Relaxed structures: GaAs0.9375P0.0625/In0.5Al0.25Ga0.25P on GaAs(001)

Each layer is strained to the substrate's lattice, and an alloy is one quasirandom cell.

A superlattice of the two layers (Al5As23Ga29In14P25), relaxed in r2SCAN:
96
Lattice="7.9917 0 0 0 7.9917 0 0 0 33.8932" pbc="T T T"
Ga 7.978 4.007 0.749
Ga 7.978 7.975 0.714
Ga 4.012 4.008 0.766
Ga 4.013 7.97 0.756
As 1.994 4.01 2.14
As 1.988 7.972 2.124
As 6 3.993 2.174
As 6.007 7.989 2.158
Ga 1.992 1.993 3.525
Ga 1.995 5.994 3.55
Ga 6.002 1.993 3.562
Ga 5.999 5.994 3.559
As 3.988 1.994 4.94
As 3.994 5.995 4.948
As 0.01 1.995 4.963
As 0.003 5.994 4.956
Ga 3.994 0 6.346
Ga 3.994 3.993 6.346
Ga 0.004 4.003 6.361
Ga 0.003 7.982 6.362
As 2.005 4.004 7.759
As 5.988 4.003 7.755
As 2.006 7.981 7.756
As 5.987 7.982 7.752
Ga 1.999 1.995 9.138
Ga 5.994 1.995 9.138
Ga 2.043 5.995 9.178
Ga 5.95 5.995 9.177
As 0.001 1.989 10.54
As 3.996 1.995 10.528
As 0.003 6.001 10.543
P 3.995 5.995 10.529
Ga 0.004 3.995 11.925
Ga 3.994 4.04 11.879
Ga 3.994 7.946 11.885
Ga 0.003 0 11.961
As 2.013 3.996 13.306
As 5.981 4.002 13.291
As 2.03 7.991 13.336
As 5.963 7.985 13.323
Ga 2.034 2.012 14.738
Ga 5.961 2.013 14.703
Ga 2.017 5.979 14.72
Ga 5.976 5.979 14.712
As 7.975 1.995 16.063
As 4 5.914 16.139
As 7.989 5.996 16.056
As 4.018 2.078 16.173
Ga 4.013 4.014 17.656
In 7.969 4.004 17.684
In 4.016 7.975 17.7
In 7.965 7.982 17.693
P 2.111 3.997 19.033
P 5.874 4.088 19.117
P 1.992 0.009 19.173
P 5.992 7.898 19.26
In 2.041 2.048 20.626
In 5.954 2.04 20.616
In 2.037 5.955 20.618
Al 5.956 5.951 20.584
P 7.877 5.877 21.956
P 7.99 2.109 22.085
P 4.116 5.995 22.074
P 4.001 2.002 22.203
Ga 4.028 4.033 23.427
Ga 7.953 4.032 23.419
Al 4.029 7.962 23.435
In 7.951 7.954 23.423
P 1.995 4.109 24.672
P 5.989 4.008 24.782
P 2.105 7.883 24.779
P 5.878 0.006 24.893
In 2.033 2.037 26.133
Ga 5.955 2.045 26.139
Al 2.032 5.96 26.126
Al 5.963 5.968 26.135
P 0.001 5.987 27.351
P 7.88 2 27.472
P 4 5.876 27.477
P 4.107 2.111 27.597
In 7.955 4.033 28.943
In 7.946 7.949 28.932
In 4.036 7.953 28.937
Ga 4.04 4.035 28.966
P 2.096 3.999 30.297
P 1.994 0 30.382
P 5.903 4.117 30.432
P 5.993 7.87 30.52
In 2.021 2.022 31.855
In 5.976 2.019 31.857
In 2.015 5.972 31.863
Al 5.976 5.973 31.901
P 4.084 5.985 33.327
P 7.904 5.969 33.288
P 0.002 2.013 33.361
P 3.998 1.998 33.403
